Relaxed surfaces of Sr3Ti2O7 (I4/mmm)

Miller indices refer to the conventional cell with roughly a = 3.9 Å, c = 20.4 Å. A slab's termination, or an adsorbate's site, needn't be the most stable one. Unless it was free, the lattice is the bulk crystal's, which may come from another functional.

A (001) slab (14 O, 6 Sr and 4 Ti atoms), relaxed in r2SCAN:
24
Lattice="3.9025 0 0 0 3.9025 0 0 0 33.447" pbc="T T F"
O 0 0 7.718
Sr 1.951 1.951 7.92
Ti 0 0 9.63
O 1.951 0 9.667
O 0 1.951 9.667
O 0 0 11.638
Sr 1.951 1.951 11.655
Ti 0 0 13.618
O 1.951 0 13.592
O 0 1.951 13.592
Sr 1.951 1.951 15.389
O 0 0 15.575
O 1.951 1.951 17.872
Sr 0 0 18.058
Ti 1.951 1.951 19.829
O 1.951 0 19.855
O 0 1.951 19.855
Sr 0 0 21.792
O 1.951 1.951 21.809
O 1.951 0 23.78
O 0 1.951 23.78
Ti 1.951 1.951 23.817
Sr 0 0 25.527
O 1.951 1.951 25.729

A (110) slab (28 O, 12 Sr and 8 Ti atoms), relaxed in r2SCAN:
48
Lattice="5.519 0 0 -2.7595 10.1717 0 0 0 26.438" pbc="T T F"
O 4.451 2.016 8.022
O -1.691 8.156 8.022
O 2.759 0 8.926
Sr 0 0 9.046
Ti 3.051 1.955 9.094
Sr 0.084 3.841 9.139
Sr 2.675 6.331 9.139
Ti -0.291 8.217 9.094
O 2.644 3.84 9.153
O 0.115 6.332 9.153
O 1.192 1.865 10.278
O 1.568 8.307 10.278
O 3.982 1.886 10.657
O -1.222 8.285 10.657
Ti 0.119 1.964 11.808
O -0.013 3.936 11.761
O 2.773 6.236 11.761
Ti 2.641 8.208 11.808
O 0 0 11.927
Sr 2.759 0 11.876
Sr 2.811 3.752 11.85
Sr -0.052 6.42 11.85
O 1.499 2.001 13.079
O 1.261 8.171 13.079
O 4.258 2.001 13.359
O -1.499 8.171 13.359
O 2.759 0 14.511
Sr 0 0 14.562
Ti 2.878 1.964 14.63
Sr 0.052 3.752 14.588
Sr 2.708 6.42 14.588
Ti -0.119 8.208 14.63
O 2.746 3.936 14.677
O 0.013 6.236 14.677
O 1.222 1.886 15.781
O 1.537 8.285 15.781
O 3.951 1.865 16.16
O -1.192 8.307 16.16
Ti 0.291 1.955 17.344
O -0.115 3.84 17.285
Sr 2.844 3.841 17.299
Sr -0.084 6.331 17.299
O 2.875 6.332 17.285
Ti 2.468 8.217 17.344
Sr 2.759 0 17.392
O 0 0 17.512
O 1.691 2.016 18.416
O 1.068 8.156 18.416
